Relaxed surfaces of Sc6RuTe2 (P-62m)

Miller indices refer to the conventional cell with roughly a = 7.7 Å, c = 3.8 Å. A slab's termination, or an adsorbate's site, needn't be the most stable one. Unless it was free, the lattice is the bulk crystal's, which may come from another functional.

A (0001) slab (3 Ru, 18 Sc and 6 Te atoms), relaxed in r2SCAN with the first 9 atoms held:
27
Lattice="7.7336 0 0 -3.8668 6.6975 0 0 0 24.4945" pbc="T T F"
Ru 0 0 11.288
Sc 2.993 0 11.288
Sc -1.496 2.592 11.288
Sc 2.37 4.106 11.288
Sc 5.893 0 13.207
Sc 0.92 1.594 13.207
Te 3.867 2.232 13.207
Te 0 4.465 13.207
Sc -2.947 5.104 13.207
Sc 2.677 0 7.451
Sc -1.338 2.318 7.451
Sc 2.528 4.379 7.451
Ru 0 0 7.73
Te 3.867 2.232 9.213
Te 0 4.465 9.213
Sc 5.87 0 9.46
Sc 0.932 1.614 9.46
Sc -2.935 5.083 9.46
Sc 3.036 0 15.082
Sc -1.518 2.63 15.082
Sc 2.349 4.068 15.082
Ru 0 0 15.371
Sc 5.789 0 16.919
Sc 0.972 1.684 16.919
Sc -2.895 5.014 16.919
Te 3.867 2.232 17.126
Te 0 4.465 17.126

A (10-10) slab (2 Ru, 12 Sc and 4 Te atoms), relaxed in r2SCAN:
18
Lattice="3.8378 0 0 0 7.7336 0 0 0 26.7814" pbc="T T F"
Sc 0 5.458 7.678
Te 1.919 7.698 7.87
Sc 1.919 2.86 8.33
Ru 0 3.822 9.724
Sc 0 0.842 10.088
Sc 1.919 5.664 10.136
Sc 1.919 2.987 11.582
Te 1.919 0.032 12.301
Sc 0 5.439 12.724
Sc 0 1.572 14.058
Te 1.919 3.898 14.48
Sc 1.919 6.854 15.199
Sc 1.919 1.798 16.646
Sc 0 4.709 16.693
Ru 0 7.689 17.057
Sc 1.919 6.727 18.451
Te 1.919 3.831 18.911
Sc 0 1.591 19.104

A (11-21) slab (4 Ru, 24 Sc and 8 Te atoms), relaxed in r2SCAN with the first 18 atoms held:
36
Lattice="8.6335 0 0 -1.7578 8.4527 0 0 0 24.4991" pbc="T T F"
Te 6.023 0.328 10.174
Te -0.905 5.963 10.174
Sc 6.093 3.383 10.482
Sc 2.072 6.654 10.482
Sc 3.383 1.633 10.822
Sc 0.91 3.645 10.822
Sc 0.366 0.449 10.92
Ru 3.412 4.195 11.536
Sc 5.089 6.257 11.601
Te 7.729 2.426 12.898
Te 0.801 8.061 12.898
Sc 5.535 0.299 13.206
Sc -0.835 5.48 13.206
Sc 5.089 3.731 13.546
Sc 2.616 5.742 13.546
Sc 2.072 2.547 13.644
Ru 5.118 6.292 14.26
Sc 6.795 8.354 14.325
Te 6.055 3.793 7.362
Te 2.481 6.701 7.362
Sc 4.408 1.282 7.902
Sc 0.358 4.577 7.902
Sc 7.96 1.618 8.199
Sc -0.037 8.122 8.199
Sc 5.535 6.804 8.313
Ru 1.761 2.165 8.734
Sc 3.438 4.227 8.885
Sc 7.174 2.324 15.804
Sc 0.814 7.497 15.804
Te 4.208 1.68 15.854
Te 0.788 4.462 15.854
Sc 3.761 4.624 16.114
Sc 6.754 5.787 16.267
Sc 4.291 7.79 16.267
Ru 6.871 8.447 16.737
Sc 1.45 1.783 16.973

A (10-12) slab (6 Ru, 36 Sc and 12 Te atoms), relaxed in r2SCAN with the first 20 atoms held:
54
Lattice="7.7336 0 0 0 13.9339 0 0 0 25.5512" pbc="T T F"
Sc 6.237 12.499 10.722
Sc 2.37 11.044 11.139
Te 3.867 3.732 11.238
Sc 0.92 3.118 11.414
Sc 5.893 1.586 11.853
Ru 3.867 8.553 11.853
Sc 6.86 8.553 11.853
Sc 0.92 0.053 12.292
Te 3.867 13.373 12.468
Sc 2.37 6.061 12.567
Sc 6.237 4.606 12.984
Te 0 11.227 13.083
Sc 4.787 10.613 13.259
Ru 0 2.114 13.698
Sc 2.993 2.114 13.698
Sc 2.026 9.081 13.698
Sc 4.787 7.549 14.137
Te 0 6.935 14.313
Sc 6.237 13.556 14.412
Sc 2.37 12.101 14.829
Sc 2.711 7.744 6.905
Te 3.737 2.665 7.475
Sc 0.872 2.268 7.995
Sc 6.826 7.188 8.235
Sc 5.775 0.706 8.349
Ru 4.09 7.134 8.517
Sc 0.978 12.827 8.591
Te 3.897 12.292 8.664
Sc 2.463 5.001 8.896
Sc 5.984 3.831 9.16
Te 7.728 10.039 9.225
Sc 4.795 9.507 9.455
Ru 0.069 0.742 9.875
Sc 3.016 1.076 10.033
Sc 2.064 7.971 10.061
Te 0.037 5.836 10.617
Sc 4.89 6.448 10.764
Sc 1.023 4.219 14.788
Te 3.903 4.831 14.934
Sc 5.931 2.696 15.49
Sc 6.883 9.59 15.518
Ru 3.935 9.925 15.676
Sc 0.928 1.159 16.096
Te 3.861 0.627 16.326
Sc 2.118 6.835 16.391
Sc 6.33 5.666 16.656
Te 0.03 12.308 16.887
Ru 0.223 3.533 17.034
Sc 4.845 11.774 16.96
Sc 1.908 9.96 17.203
Sc 2.959 3.479 17.316
Sc 4.738 8.398 17.556
Te 7.604 8.002 18.076
Sc 6.578 2.923 18.647

A (21-31) slab (5 Ru, 30 Sc and 10 Te atoms), relaxed in r2SCAN with the first 18 atoms held:
45
Lattice="8.6335 0 0 -0.0518 10.8959 0 0 0 25.4537" pbc="T T F"
Sc 4.322 10.136 10.77
Sc 8.553 1.964 10.872
Te 0.801 6.763 10.972
Sc 6.795 8.188 11.273
Ru 6.824 10.847 11.324
Te 4.265 4.035 11.676
Sc 3.777 7.066 11.664
Sc 7.241 4.78 11.802
Sc 2.629 1.613 12.619
Sc 6.08 1.952 12.884
Sc 1.626 4.675 12.985
Te 2.507 9.474 13.085
Sc 8.553 0.004 13.386
Ru 8.582 2.662 13.437
Te 5.971 6.746 13.789
Sc 5.483 9.778 13.777
Sc 0.314 7.492 13.915
Sc 4.335 4.324 14.733
Te 0.799 9.164 7.386
Sc 3.732 10.068 7.806
Sc 7.81 7.005 8.566
Sc 2.698 7.35 8.7
Te 7.601 3.964 8.783
Sc 6.859 10.084 8.75
Ru 5.103 8.176 9.057
Sc 5.123 5.591 9.228
Te 2.509 1.306 9.526
Sc 2.032 4.353 9.706
Sc 5.418 2.019 9.785
Sc 0.895 9.707 10.484
Sc 7.816 4.709 14.945
Sc 3.194 7.174 14.906
Te 4.345 1.26 15.332
Sc 1.68 2.643 15.473
Sc 7.301 1.745 15.792
Ru 1.654 5.232 15.934
Sc 2.116 10.108 15.902
Te 7.689 9.634 16.137
Sc 5.994 7.171 16.639
Ru 3.592 8.226 17.111
Sc 0.933 7.424 17.157
Te 6.014 4.206 17.383
Sc 4.95 10.106 17.471
Sc 3.427 5.628 17.737
Sc 0.272 4.245 17.787

A (31-40) slab (6 Ru, 36 Sc and 12 Te atoms), relaxed in r2SCAN with the first 21 atoms held:
54
Lattice="3.8378 0 0 0 27.8838 0 0 0 27.6706" pbc="T T F"
Sc 1.919 9.142 11.553
Sc 1.919 3.932 11.906
Te 1.919 13.942 12.083
Sc 0 23.352 12.482
Sc 0 6.747 12.603
Te 1.919 25.739 12.703
Sc 1.919 0.869 12.79
Sc 0 19.235 13.023
Ru 0 9.652 13.322
Sc 1.919 16.649 13.411
Sc 1.919 11.439 13.764
Te 1.919 21.449 13.941
Sc 0 2.975 14.34
Sc 0 14.254 14.46
Te 1.919 5.362 14.56
Sc 1.919 8.376 14.648
Sc 0 26.742 14.88
Ru 0 17.159 15.179
Sc 1.919 24.156 15.268
Sc 1.919 18.946 15.621
Te 1.919 1.072 15.798
Sc 0 24.583 7.645
Sc 1.919 21.837 7.678
Te 1.919 26.725 8.41
Sc 0 19.641 9.149
Ru 0 22.491 9.216
Sc 0 4.293 9.547
Sc 1.919 1.588 9.553
Sc 1.919 24.174 10.076
Te 1.919 6.47 10.26
Te 1.919 18.135 10.821
Sc 0 27.064 10.761
Sc 1.919 21.218 10.929
Sc 0 15.914 11.017
Ru 0 2.138 11.134
Sc 0 11.808 11.45
Sc 0 10.485 16.221
Sc 0 21.743 16.326
Te 1.919 12.833 16.415
Sc 1.919 15.853 16.504
Sc 0 6.404 16.717
Sc 1.919 3.788 17.142
Ru 0 24.5 17.317
Sc 1.919 26.406 17.394
Te 1.919 8.617 17.638
Sc 0 18.155 17.81
Sc 0 1.389 18.097
Te 1.919 20.361 18.286
Sc 1.919 23.302 18.492
Ru 0 4.479 18.773
Sc 1.919 6.152 19.383
Sc 0 25.733 19.696
Te 1.919 0.111 20.045
Sc 1.919 3.114 20.124

A (10-11) slab (4 Ru, 24 Sc and 8 Te atoms), relaxed in r2SCAN with the first 14 atoms held:
36
Lattice="7.7336 0 0 3.8668 7.7191 0 0 0 27.8431" pbc="T T F"
Sc 0.92 1.479 11.572
Te 3.867 0.925 11.89
Sc 2.993 3.816 12.445
Ru 7.734 3.816 12.445
Te 3.867 6.707 13
Sc 8.654 6.153 13.317
Sc 6.237 1.567 13.733
Sc 5.893 4.77 14.11
Sc 2.37 0.254 14.486
Sc 8.654 3.387 14.902
Te 3.867 2.833 15.22
Sc 2.993 5.724 15.775
Ru 7.734 5.724 15.775
Te 7.734 0.896 16.33
Sc 5.858 1.045 7.596
Sc 6.332 4.087 8.104
Te 7.682 6.751 8.39
Sc 4.789 7.479 8.433
Ru 7.574 1.866 9.106
Sc 3.051 1.968 9.247
Te 3.827 4.841 9.51
Sc 8.657 4.348 10.101
Sc 10.071 7.415 10.451
Sc 5.867 2.926 10.866
Sc 6.203 6.102 11.068
Sc 4.821 0.29 16.432
Sc 6.205 3.379 17.085
Sc 5.925 6.701 17.448
Sc 2.358 2.195 17.826
Sc 8.563 5.39 18.368
Te 3.803 4.899 18.687
Ru 4.117 0.432 18.861
Sc 6.868 0.099 18.964
Te 7.865 2.796 19.849
Sc 4.91 2.465 20.003
Sc 2.366 0.283 20.409

A (10-11) slab (8 Ru, 48 Sc and 16 Te atoms), relaxed in r2SCAN:
72
Lattice="7.7336 0 0 0 15.4383 0 0 0 28.2194" pbc="T T F"
Sc 2.956 14.832 7.615
Ru 0.306 15.107 7.749
Te 3.938 2.804 7.908
Te 0.004 10.622 7.887
Sc 1.063 1.967 8.069
Sc 4.848 10.3 8.242
Sc 6.375 13.224 8.78
Sc 6.04 0.944 9.118
Sc 2.324 5.168 9.089
Sc 1.925 8.712 9.176
Sc 2.273 11.995 9.397
Sc 6.154 4.118 9.581
Te 7.589 6.71 10.035
Sc 4.634 7.372 10.029
Sc 0.924 15.114 10.151
Te 3.906 14.513 10.272
Ru 3.843 9.85 10.401
Ru 0.224 2.321 10.509
Sc 3.021 2.019 10.725
Sc 6.852 9.674 10.736
Te 0.005 12.527 11.347
Te 3.894 4.796 11.451
Sc 4.773 11.969 11.578
Sc 0.856 4.375 11.836
Sc 2.248 7.297 12.093
Sc 6.165 15.002 12.159
Sc 5.942 2.834 12.425
Sc 2.021 10.513 12.363
Sc 6.144 6.137 12.875
Sc 2.387 13.775 12.885
Sc 0.891 1.443 13.125
Sc 4.703 9.199 13.169
Te 3.853 0.947 13.548
Te 7.663 8.633 13.505
Sc 6.822 11.535 14.012
Ru 3.922 11.671 13.992
Ru 0.055 3.681 14.228
Sc 2.955 3.817 14.207
Te 3.796 6.718 14.714
Te 7.72 14.404 14.671
Sc 0.836 6.152 15.05
Sc 4.758 13.908 15.094
Sc 6.254 1.576 15.334
Sc 2.277 9.214 15.345
Sc 2.075 12.517 15.795
Sc 5.888 4.838 15.856
Sc 2.298 0.349 16.06
Sc 6.115 8.055 16.126
Sc 4.723 10.977 16.383
Sc 0.906 3.382 16.642
Te 0.027 10.555 16.769
Te 3.872 2.824 16.873
Sc 2.985 5.678 17.483
Sc 6.888 13.332 17.494
Ru 4.091 13.03 17.71
Ru 7.709 5.501 17.818
Te 0.039 0.838 17.948
Sc 4.791 0.237 18.068
Sc 0.767 7.98 18.19
Te 3.722 8.641 18.184
Sc 2.287 11.234 18.639
Sc 6.14 3.357 18.823
Sc 5.791 6.64 19.043
Sc 6.191 10.183 19.13
Sc 2.173 14.407 19.101
Sc 2.509 2.127 19.439
Sc 0.981 5.051 19.978
Sc 4.93 13.384 20.15
Te 3.871 4.729 20.333
Te 0.071 12.547 20.312
Ru 4.173 0.245 20.47
Sc 6.823 0.519 20.604

A (21-30) slab (5 Ru, 30 Sc and 10 Te atoms), relaxed in r2SCAN with the first 18 atoms held:
45
Lattice="3.8378 0 0 0 20.4611 0 0 0 28.1899" pbc="T T F"
Ru 0 1.462 11.941
Sc 0 15.181 12.348
Sc 1.919 3.201 12.543
Sc 0 11.031 12.513
Sc 1.919 8.421 12.665
Te 1.919 17.538 12.785
Sc 1.919 0.07 13.146
Sc 0 5.941 13.492
Te 1.919 13.154 13.628
Ru 0 8.769 14.472
Sc 0 2.027 14.88
Sc 0 18.339 15.044
Sc 1.919 10.508 15.075
Sc 1.919 15.729 15.196
Te 1.919 4.385 15.316
Sc 1.919 7.378 15.677
Sc 0 13.249 16.024
Te 1.919 0 16.16
Sc 1.919 14.16 7.417
Sc 0 16.904 7.682
Sc 0 11.819 8.682
Te 1.919 18.965 8.661
Ru 0 14.621 9.014
Sc 1.919 16.231 10.033
Sc 1.919 1.095 10.144
Sc 0 7.947 10.197
Te 1.919 10.166 10.225
Sc 0 3.766 10.272
Sc 1.919 13.218 10.607
Sc 0 18.982 11.008
Te 1.919 5.893 11.052
Sc 0 9.3 17.347
Ru 0 15.836 17.28
Sc 1.919 17.751 17.518
Sc 0 5.208 17.564
Sc 1.919 2.57 17.754
Te 1.919 11.602 17.824
Sc 1.919 14.542 18.343
Sc 0 0.087 18.475
Te 1.919 7.33 18.66
Ru 0 3.114 19.438
Sc 0 16.874 19.749
Sc 1.919 4.724 20.196
Te 1.919 19.098 20.299
Sc 1.919 1.622 20.651

A (21-31) slab (5 Ru, 30 Sc and 10 Te atoms), relaxed in r2SCAN with the first 18 atoms held:
45
Lattice="8.6335 0 0 -0.0518 10.8959 0 0 0 25.3403" pbc="T T F"
Sc 2.616 7.424 10.645
Sc 6.795 10.148 10.747
Te 7.729 4.051 10.847
Sc 5.089 5.477 11.148
Ru 5.118 8.135 11.199
Sc 2.072 4.355 11.539
Te 2.559 1.323 11.551
Sc 5.535 2.069 11.676
Sc 0.871 9.797 12.494
Sc 4.322 10.136 12.758
Sc 8.553 1.964 12.86
Te 0.801 6.763 12.96
Sc 6.795 8.188 13.261
Ru 6.824 10.847 13.312
Te 4.265 4.035 13.664
Sc 3.777 7.066 13.652
Sc 7.241 4.78 13.789
Sc 2.629 1.613 14.607
Sc 2.243 7.442 7.638
Sc 6.136 4.301 8.444
Sc 0.966 4.761 8.594
Te 5.886 1.259 8.669
Sc 5.218 7.431 8.674
Ru 3.45 5.518 8.891
Sc 3.411 2.932 9.097
Te 0.725 9.458 9.347
Sc 0.337 1.683 9.569
Sc 3.656 10.211 9.649
Sc 7.867 6.989 10.41
Sc 6.102 1.962 14.823
Sc 1.5 4.489 14.781
Te 2.631 9.468 15.205
Sc -0.044 10.89 15.366
Ru 8.552 2.601 15.804
Sc 5.621 9.889 15.76
Te 5.963 6.832 15.884
Sc 0.401 7.52 15.859
Sc 4.29 4.442 16.499
Ru 1.939 5.558 16.962
Sc 7.915 4.76 17.068
Te 4.328 1.507 17.266
Sc 3.29 7.381 17.387
Sc 1.711 2.907 17.591
Sc 7.234 1.438 17.687
Te 7.862 9.537 17.861

A (20-21) slab (5 Ru, 30 Sc and 10 Te atoms), relaxed in r2SCAN with the first 18 atoms held:
45
Lattice="7.7336 0 0 3.8668 10.1868 0 0 0 27.3664" pbc="T T F"
Sc 5.893 10.121 11.655
Sc 6.237 6.971 12.347
Te 7.734 4.294 12.496
Ru 3.867 1.38 12.917
Sc 6.86 1.38 12.917
Sc 8.654 9.073 12.856
Sc 4.787 3.874 12.978
Te 3.867 8.653 13.338
Sc 2.37 5.976 13.487
Sc 2.026 2.826 14.179
Sc 6.237 9.863 14.87
Te 7.734 7.185 15.02
Sc 4.787 1.778 15.38
Ru 3.867 4.272 15.44
Sc 6.86 4.272 15.44
Sc 4.787 6.766 15.501
Te 7.734 1.358 15.861
Sc 10.104 8.868 16.01
Te 3.965 8.246 7.348
Sc 8.493 3.22 7.498
Sc 8.817 8.056 7.974
Te 3.691 2.617 8.096
Sc 2.984 5.491 8.142
Ru 8.221 5.264 8.489
Sc 6.093 10.182 8.523
Sc 6.091 6.939 8.893
Te 7.689 1.319 9.833
Sc 6.285 3.967 9.873
Ru 7.512 8.716 10.084
Sc 4.765 0.904 10.388
Sc 10.961 8.581 10.377
Sc 8.767 6.401 10.636
Sc 2.26 3.102 10.819
Te 3.984 5.707 10.828
Sc 9.773 5.743 16.711
Sc 2.335 2.629 17.409
Te 7.713 10.108 17.726
Sc 4.849 4.531 17.817
Sc 6.892 7.074 17.903
Sc 4.755 9.499 17.956
Ru 3.914 7.053 18.104
Sc 6.318 1.534 18.332
Te 7.748 4.246 18.532
Sc 9.851 8.45 19.096
Sc 2.597 5.398 19.684

A (11-20) slab (3 Ru, 18 Sc and 6 Te atoms), relaxed in r2SCAN with the first 9 atoms held:
27
Lattice="3.8378 0 0 0 13.395 0 0 0 25.3944" pbc="T T F"
Sc 1.919 6.697 11.317
Sc 0 4.106 11.661
Sc 0 9.289 11.661
Sc 0 0 12.283
Te 1.919 2.232 13.157
Ru 0 6.697 13.157
Te 1.919 11.162 13.157
Sc 1.919 5.104 14.078
Sc 1.919 8.291 14.078
Sc 1.919 0 7.211
Sc 0 2.585 8.016
Sc 0 10.81 8.016
Sc 0 6.697 8.835
Ru 0 0 8.865
Te 1.919 4.498 9.261
Te 1.919 8.897 9.261
Sc 1.919 1.535 10.188
Sc 1.919 11.86 10.188
Sc 1.919 0 15.214
Sc 0 2.604 15.498
Sc 0 10.791 15.498
Sc 0 6.697 16.084
Ru 0 0 16.973
Te 1.919 4.464 16.984
Te 1.919 8.931 16.984
Sc 1.919 1.568 17.948
Sc 1.919 11.827 17.948
